Relaxed crystal structures

Nd2Ni12As7 (P-6), relaxed in r2SCAN:
{"group": "P-6", "cell": {"a": 9.329, "c": 3.873}, "sites": [["Nd", "1a", 0, 0, 0], ["Nd", "1d", "1/3", "2/3", 0.5], ["Ni", "3j", 0.1007, 0.3913, 0], ["Ni", "3j", 0.3896, 0.2041, 0], ["Ni", "3k", 0.0407, 0.7566, 0.5], ["Ni", "3k", 0.557, 0.1282, 0.5], ["As", "1e", "2/3", "1/3", 0], ["As", "3j", 0.0681, 0.6257, 0], ["As", "3k", 0.2665, 0.0344, 0.5]]}

Mg2Co3Ni9P7 (P-6), relaxed in r2SCAN:
{"group": "P-6", "cell": {"a": 9.005, "c": 3.493}, "sites": [["Mg", "1a", 0, 0, 0], ["Mg", "1d", "1/3", "2/3", 0.5], ["Ni", "3j", 0.1077, 0.3991, 0], ["Ni", "3j", 0.3912, 0.2117, 0], ["Ni", "3k", 0.0477, 0.7736, 0.5], ["Co", "3k", 0.5364, 0.1004, 0.5], ["P", "1e", "2/3", "1/3", 0], ["P", "3j", 0.0763, 0.6235, 0], ["P", "3k", 0.2565, 0.0398, 0.5]]}

Mg2Fe3Ni9P7 (P-6), relaxed in r2SCAN:
{"group": "P-6", "cell": {"a": 9.035, "c": 3.474}, "sites": [["Mg", "1a", 0, 0, 0], ["Mg", "1d", "1/3", "2/3", 0.5], ["Ni", "3j", 0.0978, 0.4012, 0], ["Ni", "3j", 0.3935, 0.2169, 0], ["Fe", "3k", 0.052, 0.7707, 0.5], ["Ni", "3k", 0.5388, 0.1182, 0.5], ["P", "1e", "2/3", "1/3", 0], ["P", "3j", 0.0845, 0.6351, 0], ["P", "3k", 0.2513, 0.0421, 0.5]]}

Fe3Ni9Zn2P7 (P-6), relaxed in r2SCAN:
{"group": "P-6", "cell": {"a": 9.18, "c": 3.34}, "sites": [["Zn", "1a", 0, 0, 0], ["Zn", "1d", "1/3", "2/3", 0.5], ["Fe", "3j", 0.1091, 0.4031, 0], ["Ni", "3j", 0.3985, 0.2175, 0], ["Ni", "3k", 0.0404, 0.7838, 0.5], ["Ni", "3k", 0.538, 0.0991, 0.5], ["P", "1e", "2/3", "1/3", 0], ["P", "3j", 0.0807, 0.628, 0], ["P", "3k", 0.26, 0.0369, 0.5]]}

Mg2Fe3Ni9P7 (P-6), relaxed in r2SCAN:
{"group": "P-6", "cell": {"a": 8.995, "c": 3.561}, "sites": [["Mg", "1a", 0, 0, 0], ["Mg", "1d", "1/3", "2/3", 0.5], ["Ni", "3j", 0.1045, 0.3995, 0], ["Ni", "3j", 0.3856, 0.2092, 0], ["Ni", "3k", 0.05, 0.7722, 0.5], ["Fe", "3k", 0.5469, 0.1174, 0.5], ["P", "1e", "2/3", "1/3", 0], ["P", "3j", 0.0788, 0.6278, 0], ["P", "3k", 0.255, 0.0405, 0.5]]}

Mg2Fe3Ni9P7 (P21/m), relaxed in r2SCAN:
{"group": "P2_1/m", "cell": {"a": 9.008, "b": 3.549, "c": 18.007, "beta": 119.97}, "sites": [["Mg", "2e", 0.6644, 0.25, 0.9171], ["Mg", "2e", 0.6685, 0.25, 0.4158], ["Ni", "2e", 0.0628, 0.25, 0.9692], ["Ni", "2e", 0.0599, 0.25, 0.4698], ["Ni", "2e", 0.3832, 0.25, 0.2215], ["Ni", "2e", 0.372, 0.25, 0.7173], ["Ni", "2e", 0.561, 0.25, 0.0602], ["Ni", "2e", 0.5609, 0.25, 0.5624], ["Ni", "2e", 0.8746, 0.25, 0.61], ["Ni", "2e", 0.8424, 0.25, 0.812], ["Ni", "2e", 0.2772, 0.25, 0.8273], ["Fe", "2e", 0.7801, 0.75, 0.689], ["Fe", "2e", 0.0965, 0.75, 0.8598], ["Fe", "2e", 0.119, 0.75, 0.7013], ["P", "2e", -0.0024, 0.25, 0.7497], ["P", "2e", 0.2914, 0.25, 0.9551], ["P", "2e", 0.2955, 0.25, 0.4569], ["P", "2e", 0.1201, 0.25, 0.1027], ["P", "2e", 0.1168, 0.25, 0.604], ["P", "2e", 0.5896, 0.25, 0.1912], ["P", "2e", 0.5872, 0.25, 0.6907]]}
